Relaxed structures from a DFT study of Hf(NMe2)4 adsorbed on TiN(111), with a full layer of O in the places of the next N

They can include metastable forms and reference structures, such as a clean host or a free molecule. Learned potentials proposed many of the starting structures, and made any amorphous part.

A slab (N57O38Ti76), relaxed in r2SCAN+rVV10 with the first 76 atoms held:
171
Lattice="13.0203 0 0 -6.5102 11.2759 0 0 0 26" pbc="T T F"
O 1.713 0.198 5
O 6.853 0.791 5
O 11.992 1.385 5
O 4.112 1.978 5
O 9.251 2.572 5
O 1.371 3.165 5
O 6.51 3.759 5
O -1.371 4.352 5
O 3.769 4.946 5
O 8.909 5.539 5
O 1.028 6.133 5
O 6.168 6.726 5
O -1.713 7.319 5
O 3.426 7.913 5
O -4.454 8.506 5
O 0.685 9.1 5
O 5.825 9.693 5
O -2.056 10.287 5
O 3.084 10.88 5
Ti 3.426 0.396 5.95
Ti 8.566 0.989 5.95
Ti 0.685 1.583 5.95
Ti 5.825 2.176 5.95
Ti 10.964 2.769 5.95
Ti 3.084 3.363 5.95
Ti 8.223 3.957 5.95
Ti 0.343 4.55 5.95
Ti 5.482 5.143 5.95
Ti -2.398 5.737 5.95
Ti 2.741 6.33 5.95
Ti 7.881 6.924 5.95
Ti 0 7.517 5.95
Ti 5.14 8.111 5.95
Ti -2.741 8.704 5.95
Ti 2.398 9.298 5.95
Ti -5.482 9.891 5.95
Ti -0.343 10.485 5.95
Ti 4.797 11.078 5.95
N 0 0 7.17
N 5.14 0.594 7.17
N 10.279 1.187 7.17
N 2.398 1.78 7.17
N 7.538 2.374 7.17
N -0.343 2.967 7.17
N 4.797 3.561 7.17
N 9.937 4.154 7.17
N 2.056 4.748 7.17
N 7.195 5.341 7.17
N -0.685 5.935 7.17
N 4.454 6.528 7.17
N -3.426 7.122 7.17
N 1.713 7.715 7.17
N 6.853 8.309 7.17
N -1.028 8.902 7.17
N 4.112 9.495 7.17
N -3.769 10.089 7.17
N 1.371 10.682 7.17
Ti 1.713 0.198 8.389
Ti 6.853 0.791 8.389
Ti 11.992 1.385 8.389
Ti 4.112 1.978 8.389
Ti 9.251 2.572 8.389
Ti 1.371 3.165 8.389
Ti 6.51 3.759 8.389
Ti -1.371 4.352 8.389
Ti 3.769 4.946 8.389
Ti 8.909 5.539 8.389
Ti 1.028 6.133 8.389
Ti 6.168 6.726 8.389
Ti -1.713 7.319 8.389
Ti 3.426 7.913 8.389
Ti -4.454 8.506 8.389
Ti 0.685 9.1 8.389
Ti 5.825 9.693 8.389
Ti -2.056 10.287 8.389
Ti 3.084 10.88 8.389
N 3.427 0.395 9.607
N 8.566 0.988 9.607
N 0.685 1.582 9.606
N 5.825 2.175 9.606
N 10.964 2.769 9.606
N 3.084 3.362 9.606
N 8.223 3.956 9.607
N 0.343 4.549 9.606
N 5.483 5.143 9.607
N -2.398 5.736 9.607
N 2.741 6.329 9.607
N 7.881 6.923 9.607
N 0 7.517 9.607
N 5.139 8.11 9.607
N -2.741 8.704 9.607
N 2.398 9.297 9.607
N -5.482 9.89 9.606
N -0.342 10.484 9.607
N 4.797 11.077 9.606
Ti 5.14 0.592 10.813
Ti 10.281 1.187 10.813
Ti 2.399 1.779 10.811
Ti 7.538 2.372 10.813
Ti -0.343 2.966 10.811
Ti 4.796 3.56 10.812
Ti 9.937 4.152 10.812
Ti 2.056 4.745 10.813
Ti 7.196 5.34 10.813
Ti -0.685 5.934 10.813
Ti 4.455 6.527 10.813
Ti -3.426 7.12 10.813
Ti 1.714 7.714 10.813
Ti 6.853 8.308 10.812
Ti -1.028 8.9 10.812
Ti 4.112 9.494 10.813
Ti -3.77 10.088 10.813
Ti 1.371 10.681 10.813
Ti 6.51 11.274 10.811
N 1.713 0.197 12.055
N 6.854 0.789 12.056
N 11.994 1.383 12.055
N 4.112 1.976 12.055
N 9.252 2.57 12.055
N 1.371 3.162 12.055
N 6.51 3.756 12.055
N -1.37 4.35 12.055
N 3.77 4.944 12.055
N 8.91 5.537 12.055
N 1.029 6.13 12.055
N 6.168 6.724 12.055
N -1.713 7.317 12.056
N 3.427 7.911 12.056
N -4.454 8.504 12.055
N 0.686 9.098 12.055
N 5.826 9.691 12.055
N -2.056 10.285 12.055
N 3.084 10.878 12.055
Ti 3.431 0.391 13.298
Ti 8.57 0.985 13.297
Ti 0.69 1.578 13.295
Ti 5.83 2.171 13.297
Ti 10.969 2.765 13.298
Ti 3.088 3.358 13.297
Ti 8.229 3.952 13.297
Ti 0.347 4.546 13.299
Ti 5.486 5.138 13.299
Ti -2.395 5.734 13.298
Ti 2.745 6.326 13.296
Ti 7.884 6.92 13.297
Ti 0.004 7.513 13.297
Ti 5.143 8.106 13.297
Ti -2.736 8.7 13.297
Ti 2.403 9.292 13.299
Ti -5.479 9.887 13.299
Ti -0.338 10.481 13.297
Ti 4.801 11.074 13.297
O 5.14 0.591 14.223
O 10.28 1.185 14.222
O 2.398 1.777 14.222
O 7.539 2.371 14.222
O -0.342 2.964 14.222
O 4.798 3.558 14.223
O 9.938 4.151 14.223
O 2.057 4.744 14.222
O 7.196 5.338 14.222
O -0.685 5.931 14.222
O 4.455 6.525 14.222
O -3.426 7.119 14.222
O 1.714 7.712 14.223
O 6.853 8.306 14.223
O -1.028 8.899 14.223
O 4.113 9.492 14.223
O -3.769 10.086 14.222
O 1.372 10.679 14.223
O -6.509 11.273 14.222

The free adsorbate (C8H24HfN4), relaxed in r2SCAN+rVV10:
37
C8H24HfN4
Hf 0.03 -0.005 0.019
C -0.398 2.44 -1.914
N -0.95 1.477 -0.988
C -2.369 1.681 -0.786
H 0.675 2.281 -2.044
H -0.871 2.37 -2.906
H -0.54 3.473 -1.561
H -2.587 2.692 -0.407
H -2.764 0.967 -0.056
H -2.94 1.554 -1.719
C 2.955 0.627 1.111
N 2.034 0.324 0.042
C 2.696 0.207 -1.242
H 3.479 1.579 0.94
H 2.424 0.7 2.061
H 3.727 -0.151 1.215
H 1.977 -0.054 -2.029
H 3.466 -0.579 -1.236
H 3.184 1.145 -1.544
C -0.686 1.193 2.629
N -0.682 -0.07 1.918
C -1.262 -1.138 2.699
H -0.262 1.991 2.008
H -0.092 1.146 3.553
H -1.704 1.505 2.908
H -1.252 -2.07 2.132
H -0.708 -1.302 3.636
H -2.304 -0.92 2.977
C -1.529 -2.12 -1.633
N -0.349 -1.803 -0.857
C 0.596 -2.901 -0.847
H -2.225 -1.277 -1.642
H -1.28 -2.354 -2.679
H -2.061 -2.992 -1.224
H 1.49 -2.636 -0.275
H 0.164 -3.805 -0.393
H 0.918 -3.172 -1.865

A slab (C8H24HfN61O38Ti76), relaxed in rev-vdW-DF2 with the first 76 atoms held:
208
Lattice="13.0385 0 0 -6.5193 11.2917 0 0 0 33.0462" pbc="T T F"
O 1.715 0.198 5.007
O 6.863 0.792 5.007
O 12.009 1.387 5.007
O 4.118 1.981 5.007
O 9.264 2.576 5.007
O 1.373 3.169 5.007
O 6.519 3.764 5.007
O -1.373 4.358 5.007
O 3.774 4.953 5.007
O 8.921 5.547 5.007
O 1.029 6.142 5.007
O 6.177 6.735 5.007
O -1.715 7.329 5.007
O 3.431 7.924 5.007
O -4.46 8.518 5.007
O 0.686 9.113 5.007
O 5.833 9.707 5.007
O -2.059 10.301 5.007
O 3.088 10.895 5.007
Ti 3.431 0.397 5.958
Ti 8.578 0.99 5.958
Ti 0.686 1.585 5.958
Ti 5.833 2.179 5.958
Ti 10.979 2.773 5.958
Ti 3.088 3.368 5.958
Ti 8.234 3.962 5.958
Ti 0.344 4.556 5.958
Ti 5.49 5.15 5.958
Ti -2.401 5.745 5.958
Ti 2.745 6.339 5.958
Ti 7.892 6.934 5.958
Ti 0 7.527 5.958
Ti 5.147 8.122 5.958
Ti -2.745 8.716 5.958
Ti 2.401 9.311 5.958
Ti -5.49 9.905 5.958
Ti -0.344 10.5 5.958
Ti 4.804 11.094 5.958
N 0 0 7.18
N 5.147 0.595 7.18
N 10.293 1.189 7.18
N 2.401 1.782 7.18
N 7.549 2.377 7.18
N -0.344 2.971 7.18
N 4.804 3.566 7.18
N 9.951 4.16 7.18
N 2.059 4.755 7.18
N 7.205 5.348 7.18
N -0.686 5.943 7.18
N 4.46 6.537 7.18
N -3.431 7.132 7.18
N 1.715 7.726 7.18
N 6.863 8.321 7.18
N -1.029 8.915 7.18
N 4.118 9.508 7.18
N -3.774 10.103 7.18
N 1.373 10.697 7.18
Ti 1.715 0.198 8.401
Ti 6.863 0.792 8.401
Ti 12.009 1.387 8.401
Ti 4.118 1.981 8.401
Ti 9.264 2.576 8.401
Ti 1.373 3.169 8.401
Ti 6.519 3.764 8.401
Ti -1.373 4.358 8.401
Ti 3.774 4.953 8.401
Ti 8.921 5.547 8.401
Ti 1.029 6.142 8.401
Ti 6.177 6.735 8.401
Ti -1.715 7.329 8.401
Ti 3.431 7.924 8.401
Ti -4.46 8.518 8.401
Ti 0.686 9.113 8.401
Ti 5.833 9.707 8.401
Ti -2.059 10.301 8.401
Ti 3.088 10.895 8.401
N 3.421 0.4 9.623
N 8.562 0.987 9.611
N 0.687 1.583 9.622
N 5.832 2.179 9.62
N 10.987 2.773 9.624
N 3.083 3.36 9.625
N 8.239 3.961 9.623
N 0.344 4.546 9.622
N 5.486 5.146 9.623
N -2.401 5.742 9.62
N 2.753 6.355 9.611
N 7.89 6.937 9.624
N -0.001 7.522 9.624
N 5.148 8.123 9.62
N -2.735 8.703 9.61
N 2.409 9.312 9.624
N -5.494 9.912 9.625
N -0.347 10.505 9.624
N 4.813 11.099 9.623
Ti 5.12 0.602 10.835
Ti 10.255 1.184 10.801
Ti 7.543 2.375 10.832
Ti 4.791 3.554 10.845
Ti 9.961 4.156 10.842
Ti 2.074 4.789 10.799
Ti 7.203 5.347 10.814
Ti -0.68 5.92 10.833
Ti 4.466 6.544 10.834
Ti -3.425 7.124 10.833
Ti 1.714 7.729 10.832
Ti 6.861 8.335 10.843
Ti -1.023 8.916 10.828
Ti 4.138 9.526 10.835
Ti -3.753 10.069 10.799
Ti 1.371 10.691 10.831
Ti 0.014 0.036 10.89
Ti 2.364 1.779 10.886
Ti -0.318 2.939 10.882
N 1.741 0.16 12.037
N 11.965 1.379 12.034
N 1.393 3.21 12.034
N 6.857 0.791 12.072
N 4.121 1.98 12.068
N 9.259 2.564 12.066
N 6.517 3.764 12.075
N -1.375 4.362 12.065
N 3.769 4.957 12.069
N 8.923 5.541 12.072
N 1.04 6.143 12.067
N 6.176 6.732 12.072
N -1.712 7.322 12.074
N 3.434 7.928 12.075
N -4.452 8.521 12.065
N 0.687 9.111 12.076
N 5.833 9.703 12.069
N -2.061 10.291 12.065
N 3.083 10.9 12.07
Ti 3.4 0.389 13.225
Ti 10.999 2.74 13.222
Ti 3.054 3.361 13.234
Ti 0.368 4.531 13.221
Ti -5.474 9.93 13.239
Ti 4.819 11.121 13.233
Ti 8.614 0.996 13.344
Ti 5.807 2.172 13.342
Ti 8.244 3.961 13.312
Ti 5.492 5.139 13.322
Ti 2.738 6.304 13.346
Ti 7.886 6.93 13.296
Ti -0.006 7.521 13.314
Ti 5.159 8.145 13.333
Ti -2.765 8.739 13.332
Ti 2.418 9.303 13.322
Ti -0.339 10.504 13.314
Ti -2.381 5.72 13.356
O 5.15 0.588 14.248
O 10.301 1.189 14.273
O 7.543 2.369 14.255
O 4.806 3.563 14.257
O 9.951 4.158 14.253
O 2.054 4.746 14.272
O 7.206 5.346 14.258
O -0.685 5.941 14.255
O 4.46 6.54 14.256
O -3.425 7.128 14.252
O 1.718 7.722 14.257
O 6.867 8.314 14.251
O -1.034 8.914 14.258
O 4.118 9.505 14.258
O -3.775 10.109 14.274
O 1.373 10.698 14.257
O 2.434 1.779 14.423
O -0.358 2.993 14.37
O 6.504 11.253 14.425
Ti 0.682 1.584 14.87
H -4.494 8.298 16.223
H 3.495 0.099 16.402
H 6.163 9.065 16.423
H 0.561 3.978 16.63
H 4.548 1.503 16.677
H -1.444 2.7 16.679
H 11.619 0.925 16.812
N 0.512 1.849 16.905
H 2.15 3.226 16.957
C 4.167 0.576 17.142
C -0.956 1.851 17.184
C 1.081 3.195 17.209
C -4.299 8.689 17.233
H -3.261 9.049 17.267
H -1.502 11.174 17.283
C 6.413 9.345 17.459
N -5.227 9.757 17.576
H 5.73 10.166 17.753
H -4.397 7.847 17.945
H 6.19 8.483 18.117
Hf 1.534 0.337 18.235
H 11.894 1.93 18.269
H 0.958 3.438 18.279
N 3.466 0.842 18.399
H 4.729 2.408 19.063
C 4.32 1.437 19.405
H 5.182 0.782 19.633
N 0.614 0.512 20.031
H 1.483 2.438 20.229
H 6.169 9.936 20.195
H 3.766 1.603 20.34
C 0.809 1.751 20.769
C 6.281 10.875 20.752
H 11.791 0.007 20.923
H -0.147 2.287 20.934
H 6.707 10.632 21.745
H 1.263 1.566 21.763

A slab (C8H24HfN61O38Ti76), relaxed in vdW-DF2 with the first 76 atoms held:
208
Lattice="13.3432 0 0 -6.6716 11.5556 0 0 0 33.8184" pbc="T T F"
O 1.756 0.203 5.124
O 7.023 0.811 5.124
O 12.289 1.419 5.124
O 4.214 2.027 5.124
O 9.48 2.636 5.124
O 1.405 3.243 5.124
O 6.671 3.852 5.124
O -1.405 4.46 5.124
O 3.862 5.069 5.124
O 9.13 5.676 5.124
O 1.054 6.285 5.124
O 6.321 6.893 5.124
O -1.756 7.5 5.124
O 3.511 8.109 5.124
O -4.564 8.717 5.124
O 0.702 9.326 5.124
O 5.97 9.933 5.124
O -2.107 10.542 5.124
O 3.16 11.15 5.124
Ti 3.511 0.406 6.098
Ti 8.778 1.014 6.098
Ti 0.702 1.622 6.098
Ti 5.97 2.23 6.098
Ti 11.236 2.838 6.098
Ti 3.16 3.446 6.098
Ti 8.427 4.055 6.098
Ti 0.351 4.663 6.098
Ti 5.618 5.271 6.098
Ti -2.457 5.879 6.098
Ti 2.809 6.487 6.098
Ti 8.076 7.096 6.098
Ti 0 7.703 6.098
Ti 5.267 8.312 6.098
Ti -2.809 8.92 6.098
Ti 2.458 9.529 6.098
Ti -5.618 10.136 6.098
Ti -0.352 10.745 6.098
Ti 4.916 11.353 6.098
N 0 0 7.348
N 5.268 0.609 7.348
N 10.534 1.216 7.348
N 2.458 1.824 7.348
N 7.725 2.433 7.348
N -0.352 3.041 7.348
N 4.916 3.649 7.348
N 10.183 4.257 7.348
N 2.107 4.866 7.348
N 7.373 5.473 7.348
N -0.702 6.082 7.348
N 4.564 6.69 7.348
N -3.511 7.299 7.348
N 1.756 7.906 7.348
N 7.023 8.515 7.348
N -1.054 9.123 7.348
N 4.214 9.73 7.348
N -3.862 10.339 7.348
N 1.405 10.947 7.348
Ti 1.756 0.203 8.597
Ti 7.023 0.811 8.597
Ti 12.289 1.419 8.597
Ti 4.214 2.027 8.597
Ti 9.48 2.636 8.597
Ti 1.405 3.243 8.597
Ti 6.671 3.852 8.597
Ti -1.405 4.46 8.597
Ti 3.862 5.069 8.597
Ti 9.13 5.676 8.597
Ti 1.054 6.285 8.597
Ti 6.321 6.893 8.597
Ti -1.756 7.5 8.597
Ti 3.511 8.109 8.597
Ti -4.564 8.717 8.597
Ti 0.702 9.326 8.597
Ti 5.97 9.933 8.597
Ti -2.107 10.542 8.597
Ti 3.16 11.15 8.597
N 3.501 0.408 9.847
N 8.759 1.009 9.836
N 0.703 1.62 9.844
N 5.967 2.231 9.845
N 11.242 2.839 9.849
N 0.352 4.653 9.847
N 5.61 5.266 9.85
N -2.458 5.877 9.844
N 2.818 6.506 9.836
N 5.269 8.313 9.845
N -2.798 8.904 9.836
N -5.623 10.143 9.848
N 4.923 11.361 9.847
N 3.157 3.44 9.851
N 8.432 4.052 9.851
N 8.076 7.102 9.851
N -0.002 7.696 9.851
N 2.466 9.531 9.851
N -0.358 10.752 9.85
Ti 10.483 1.215 11.05
Ti 2.126 4.911 11.047
Ti 7.368 5.474 11.049
Ti -3.839 10.295 11.047
Ti 5.227 0.623 11.087
Ti 7.712 2.429 11.089
Ti -0.316 2.995 11.145
Ti 4.902 3.633 11.103
Ti 10.197 4.257 11.101
Ti -0.699 6.045 11.085
Ti 4.573 6.705 11.091
Ti -3.499 7.284 11.092
Ti 1.75 7.915 11.09
Ti 7.019 8.536 11.099
Ti -1.042 9.126 11.081
Ti 4.244 9.756 11.083
Ti 1.397 10.936 11.087
Ti 0.018 0.052 11.158
Ti 2.403 1.82 11.154
N 1.792 0.149 12.303
N 7.009 0.811 12.348
N 12.225 1.411 12.299
N 9.476 2.618 12.349
N 1.432 3.301 12.3
N -1.409 4.467 12.35
N 9.13 5.67 12.35
N 1.07 6.283 12.348
N 6.323 6.889 12.349
N -4.552 8.723 12.346
N -2.115 10.529 12.345
N 4.217 2.026 12.353
N 6.668 3.856 12.352
N 3.851 5.076 12.352
N -1.75 7.489 12.35
N 3.517 8.12 12.351
N 0.702 9.325 12.354
N 5.968 9.93 12.351
N 3.154 11.161 12.35
Ti 3.467 0.409 13.529
Ti 11.273 2.805 13.52
Ti 3.118 3.423 13.537
Ti 0.372 4.622 13.522
Ti -5.612 10.175 13.541
Ti 4.945 11.382 13.537
Ti 8.434 4.061 13.61
Ti 5.627 5.252 13.636
Ti 8.059 7.09 13.595
Ti -0.007 7.706 13.609
Ti 2.47 9.515 13.625
Ti -0.341 10.743 13.618
Ti 8.836 1.023 13.703
Ti 5.937 2.21 13.695
Ti -2.43 5.856 13.729
Ti 2.791 6.432 13.704
Ti 5.275 8.343 13.679
Ti -2.842 8.961 13.681
O 5.273 0.605 14.56
O 10.538 1.218 14.592
O 7.717 2.42 14.564
O 4.925 3.644 14.565
O 10.184 4.266 14.563
O 2.104 4.86 14.592
O 7.371 5.472 14.566
O -0.709 6.08 14.569
O 4.561 6.696 14.564
O -3.499 7.294 14.564
O 1.765 7.897 14.564
O 7.019 8.508 14.558
O -1.068 9.122 14.565
O 4.216 9.725 14.569
O -3.864 10.34 14.592
O 1.408 10.958 14.564
O 2.46 1.815 14.749
O -0.347 3.038 14.69
O 6.667 11.548 14.745
Ti 0.696 1.622 15.256
H -4.787 8.511 16.604
H 6.162 9.274 16.823
H -3.03 11.486 16.772
H 4.72 1.288 17.102
H -1.452 2.723 17.089
H 0.603 4.012 17.086
H 11.907 0.963 17.269
N 0.516 1.868 17.338
H 2.167 3.24 17.424
C 4.283 0.382 17.536
C -0.977 1.891 17.615
C -4.598 8.862 17.62
C 1.103 3.227 17.662
H -3.564 9.205 17.679
H -1.58 11.226 17.744
C 6.399 9.539 17.856
N -5.526 9.952 17.988
H 5.726 10.352 18.156
H 8.623 8.012 18.303
H 6.181 8.675 18.498
Hf 1.517 0.276 18.666
H 12.18 2.001 18.688
H 0.971 3.458 18.726
N 3.509 0.694 18.764
H 4.814 2.216 19.476
C 4.354 1.277 19.814
H 5.167 0.592 20.089
N 0.628 0.522 20.506
H 6.23 10.255 20.65
H 3.768 1.482 20.711
H 1.559 2.422 20.747
C 6.394 11.167 21.225
C 0.874 1.754 21.279
H 12.089 0.083 21.408
H -0.058 2.308 21.458
H 6.812 10.882 22.2
H 1.324 1.531 22.256

A slab (N57O38Ti76), relaxed in rev-vdW-DF2 with the first 76 atoms held:
171
Lattice="13.0385 0 0 -6.5193 11.2917 0 0 0 33.0462" pbc="T T F"
O 1.715 0.198 5.007
O 6.863 0.792 5.007
O 12.009 1.387 5.007
O 4.118 1.981 5.007
O 9.264 2.576 5.007
O 1.373 3.169 5.007
O 6.519 3.764 5.007
O -1.373 4.358 5.007
O 3.774 4.953 5.007
O 8.921 5.547 5.007
O 1.029 6.142 5.007
O 6.177 6.735 5.007
O -1.715 7.329 5.007
O 3.431 7.924 5.007
O -4.46 8.518 5.007
O 0.686 9.113 5.007
O 5.833 9.707 5.007
O -2.059 10.301 5.007
O 3.088 10.895 5.007
Ti 3.431 0.397 5.958
Ti 8.578 0.99 5.958
Ti 0.686 1.585 5.958
Ti 5.833 2.179 5.958
Ti 10.979 2.773 5.958
Ti 3.088 3.368 5.958
Ti 8.234 3.962 5.958
Ti 0.344 4.556 5.958
Ti 5.49 5.15 5.958
Ti -2.401 5.745 5.958
Ti 2.745 6.339 5.958
Ti 7.892 6.934 5.958
Ti 0 7.527 5.958
Ti 5.147 8.122 5.958
Ti -2.745 8.716 5.958
Ti 2.401 9.311 5.958
Ti -5.49 9.905 5.958
Ti -0.344 10.5 5.958
Ti 4.804 11.094 5.958
N 0 0 7.18
N 5.147 0.595 7.18
N 10.293 1.189 7.18
N 2.401 1.782 7.18
N 7.549 2.377 7.18
N -0.344 2.971 7.18
N 4.804 3.566 7.18
N 9.951 4.16 7.18
N 2.059 4.755 7.18
N 7.205 5.348 7.18
N -0.686 5.943 7.18
N 4.46 6.537 7.18
N -3.431 7.132 7.18
N 1.715 7.726 7.18
N 6.863 8.321 7.18
N -1.029 8.915 7.18
N 4.118 9.508 7.18
N -3.774 10.103 7.18
N 1.373 10.697 7.18
Ti 1.715 0.198 8.401
Ti 6.863 0.792 8.401
Ti 12.009 1.387 8.401
Ti 4.118 1.981 8.401
Ti 9.264 2.576 8.401
Ti 1.373 3.169 8.401
Ti 6.519 3.764 8.401
Ti -1.373 4.358 8.401
Ti 3.774 4.953 8.401
Ti 8.921 5.547 8.401
Ti 1.029 6.142 8.401
Ti 6.177 6.735 8.401
Ti -1.715 7.329 8.401
Ti 3.431 7.924 8.401
Ti -4.46 8.518 8.401
Ti 0.686 9.113 8.401
Ti 5.833 9.707 8.401
Ti -2.059 10.301 8.401
Ti 3.088 10.895 8.401
N 3.431 0.396 9.62
N 8.578 0.99 9.62
N 0.686 1.584 9.62
N 5.833 2.179 9.62
N 10.98 2.773 9.62
N 3.088 3.367 9.62
N 8.235 3.962 9.62
N 0.343 4.556 9.62
N 5.49 5.15 9.62
N -2.402 5.744 9.62
N 2.745 6.339 9.62
N 7.892 6.933 9.62
N 0 7.527 9.62
N 5.147 8.122 9.62
N -2.745 8.716 9.62
N 2.402 9.31 9.62
N -5.49 9.904 9.62
N -0.343 10.499 9.62
N 4.804 11.093 9.62
Ti 0 -0.001 10.829
Ti 5.147 0.593 10.829
Ti 10.294 1.188 10.829
Ti 2.402 1.782 10.829
Ti 7.549 2.376 10.829
Ti -0.343 2.971 10.829
Ti 4.804 3.565 10.829
Ti 9.951 4.159 10.829
Ti 2.059 4.754 10.829
Ti 7.206 5.348 10.829
Ti -0.686 5.942 10.829
Ti 4.461 6.537 10.829
Ti -3.431 7.131 10.829
Ti 1.716 7.725 10.829
Ti 6.862 8.319 10.829
Ti -1.029 8.914 10.829
Ti 4.117 9.508 10.829
Ti -3.774 10.102 10.829
Ti 1.373 10.697 10.829
N 1.716 0.197 12.07
N 6.863 0.791 12.07
N 12.01 1.385 12.07
N 4.118 1.98 12.07
N 9.265 2.574 12.07
N 1.373 3.168 12.07
N 6.52 3.763 12.07
N -1.372 4.357 12.07
N 3.775 4.951 12.07
N 8.922 5.545 12.07
N 1.03 6.14 12.07
N 6.177 6.734 12.07
N -1.715 7.328 12.07
N 3.432 7.923 12.07
N -4.46 8.517 12.07
N 0.687 9.111 12.07
N 5.834 9.706 12.07
N -2.058 10.3 12.07
N 3.089 10.894 12.07
Ti 3.435 0.393 13.316
Ti 8.582 0.987 13.316
Ti 0.69 1.581 13.316
Ti 5.837 2.176 13.315
Ti 10.983 2.77 13.316
Ti 3.092 3.364 13.316
Ti 8.238 3.959 13.316
Ti 0.347 4.553 13.316
Ti 5.494 5.147 13.316
Ti -2.398 5.742 13.316
Ti 2.749 6.336 13.316
Ti 7.895 6.93 13.316
Ti 0.004 7.524 13.316
Ti 5.15 8.119 13.316
Ti -2.741 8.713 13.316
Ti 2.406 9.307 13.316
Ti -5.486 9.902 13.316
Ti -0.34 10.496 13.316
Ti 4.807 11.09 13.316
O 5.147 0.592 14.25
O 10.294 1.187 14.25
O 2.403 1.781 14.25
O 7.549 2.375 14.25
O -0.342 2.97 14.25
O 4.804 3.564 14.251
O 9.951 4.158 14.25
O 2.059 4.752 14.25
O 7.206 5.347 14.25
O -0.686 5.941 14.25
O 4.461 6.535 14.25
O -3.431 7.13 14.25
O 1.716 7.724 14.25
O 6.863 8.318 14.25
O -1.029 8.912 14.25
O 4.118 9.507 14.25
O -3.774 10.101 14.25
O 1.373 10.695 14.25
O -6.519 11.29 14.25

A slab (N57O38Ti76), relaxed in vdW-DF2 with the first 76 atoms held:
171
Lattice="13.3432 0 0 -6.6716 11.5556 0 0 0 33.8184" pbc="T T F"
O 1.756 0.203 5.124
O 7.023 0.811 5.124
O 12.289 1.419 5.124
O 4.214 2.027 5.124
O 9.48 2.636 5.124
O 1.405 3.243 5.124
O 6.671 3.852 5.124
O -1.405 4.46 5.124
O 3.862 5.069 5.124
O 9.13 5.676 5.124
O 1.054 6.285 5.124
O 6.321 6.893 5.124
O -1.756 7.5 5.124
O 3.511 8.109 5.124
O -4.564 8.717 5.124
O 0.702 9.326 5.124
O 5.97 9.933 5.124
O -2.107 10.542 5.124
O 3.16 11.15 5.124
Ti 3.511 0.406 6.098
Ti 8.778 1.014 6.098
Ti 0.702 1.622 6.098
Ti 5.97 2.23 6.098
Ti 11.236 2.838 6.098
Ti 3.16 3.446 6.098
Ti 8.427 4.055 6.098
Ti 0.351 4.663 6.098
Ti 5.618 5.271 6.098
Ti -2.457 5.879 6.098
Ti 2.809 6.487 6.098
Ti 8.076 7.096 6.098
Ti 0 7.703 6.098
Ti 5.267 8.312 6.098
Ti -2.809 8.92 6.098
Ti 2.458 9.529 6.098
Ti -5.618 10.136 6.098
Ti -0.352 10.745 6.098
Ti 4.916 11.353 6.098
N 0 0 7.348
N 5.268 0.609 7.348
N 10.534 1.216 7.348
N 2.458 1.824 7.348
N 7.725 2.433 7.348
N -0.352 3.041 7.348
N 4.916 3.649 7.348
N 10.183 4.257 7.348
N 2.107 4.866 7.348
N 7.373 5.473 7.348
N -0.702 6.082 7.348
N 4.564 6.69 7.348
N -3.511 7.299 7.348
N 1.756 7.906 7.348
N 7.023 8.515 7.348
N -1.054 9.123 7.348
N 4.214 9.73 7.348
N -3.862 10.339 7.348
N 1.405 10.947 7.348
Ti 1.756 0.203 8.597
Ti 7.023 0.811 8.597
Ti 12.289 1.419 8.597
Ti 4.214 2.027 8.597
Ti 9.48 2.636 8.597
Ti 1.405 3.243 8.597
Ti 6.671 3.852 8.597
Ti -1.405 4.46 8.597
Ti 3.862 5.069 8.597
Ti 9.13 5.676 8.597
Ti 1.054 6.285 8.597
Ti 6.321 6.893 8.597
Ti -1.756 7.5 8.597
Ti 3.511 8.109 8.597
Ti -4.564 8.717 8.597
Ti 0.702 9.326 8.597
Ti 5.97 9.933 8.597
Ti -2.107 10.542 8.597
Ti 3.16 11.15 8.597
N 3.51 0.406 9.843
N 8.778 1.014 9.843
N 0.701 1.622 9.843
N 5.969 2.23 9.843
N 11.235 2.838 9.843
N 3.159 3.446 9.843
N 8.426 4.055 9.843
N 0.35 4.663 9.843
N 5.617 5.271 9.843
N -2.459 5.879 9.843
N 2.808 6.487 9.843
N 8.075 7.096 9.843
N -0.001 7.704 9.843
N 5.266 8.312 9.843
N -2.81 8.92 9.843
N 2.457 9.528 9.843
N -5.619 10.136 9.843
N -0.352 10.745 9.843
N 4.915 11.353 9.843
Ti 13.341 0 11.078
Ti 5.265 0.609 11.078
Ti 10.532 1.217 11.078
Ti 2.456 1.825 11.078
Ti 7.723 2.433 11.078
Ti -0.353 3.041 11.078
Ti 4.914 3.65 11.078
Ti 10.181 4.258 11.078
Ti 2.105 4.866 11.078
Ti 7.372 5.474 11.078
Ti -0.704 6.082 11.078
Ti 4.563 6.69 11.078
Ti -3.513 7.299 11.078
Ti 1.754 7.907 11.078
Ti 7.021 8.515 11.078
Ti -1.055 9.123 11.078
Ti 4.212 9.732 11.078
Ti -3.865 10.339 11.078
Ti 1.403 10.948 11.078
N 1.755 0.202 12.344
N 7.022 0.81 12.344
N 12.289 1.418 12.344
N 4.213 2.026 12.344
N 9.48 2.635 12.344
N 1.404 3.243 12.344
N 6.671 3.851 12.344
N -1.405 4.459 12.344
N 3.862 5.067 12.344
N 9.129 5.676 12.344
N 1.053 6.284 12.344
N 6.32 6.892 12.344
N -1.756 7.5 12.344
N 3.511 8.108 12.344
N -4.565 8.716 12.344
N 0.702 9.325 12.344
N 5.969 9.933 12.344
N -2.107 10.541 12.344
N 3.16 11.149 12.344
Ti 3.515 0.403 13.63
Ti 8.782 1.01 13.63
Ti 0.706 1.619 13.63
Ti 5.973 2.227 13.63
Ti 11.24 2.835 13.63
Ti 3.164 3.443 13.63
Ti 8.431 4.051 13.63
Ti 0.354 4.66 13.63
Ti 5.622 5.268 13.63
Ti -2.455 5.876 13.63
Ti 2.813 6.484 13.63
Ti 8.079 7.092 13.63
Ti 0.003 7.701 13.63
Ti 5.27 8.309 13.63
Ti -2.806 8.917 13.63
Ti 2.461 9.525 13.63
Ti -5.615 10.133 13.63
Ti -0.348 10.742 13.63
Ti 4.919 11.35 13.63
O 0 -0.001 14.553
O 5.267 0.607 14.553
O 10.534 1.216 14.553
O 2.458 1.824 14.553
O 7.725 2.432 14.553
O -0.351 3.04 14.553
O 4.916 3.648 14.553
O 10.183 4.256 14.553
O 2.107 4.865 14.553
O 7.374 5.473 14.552
O -0.703 6.081 14.553
O 4.565 6.689 14.553
O -3.512 7.298 14.553
O 1.756 7.906 14.553
O 7.023 8.514 14.553
O -1.054 9.122 14.553
O 4.213 9.73 14.553
O -3.863 10.338 14.553
O 1.404 10.946 14.553
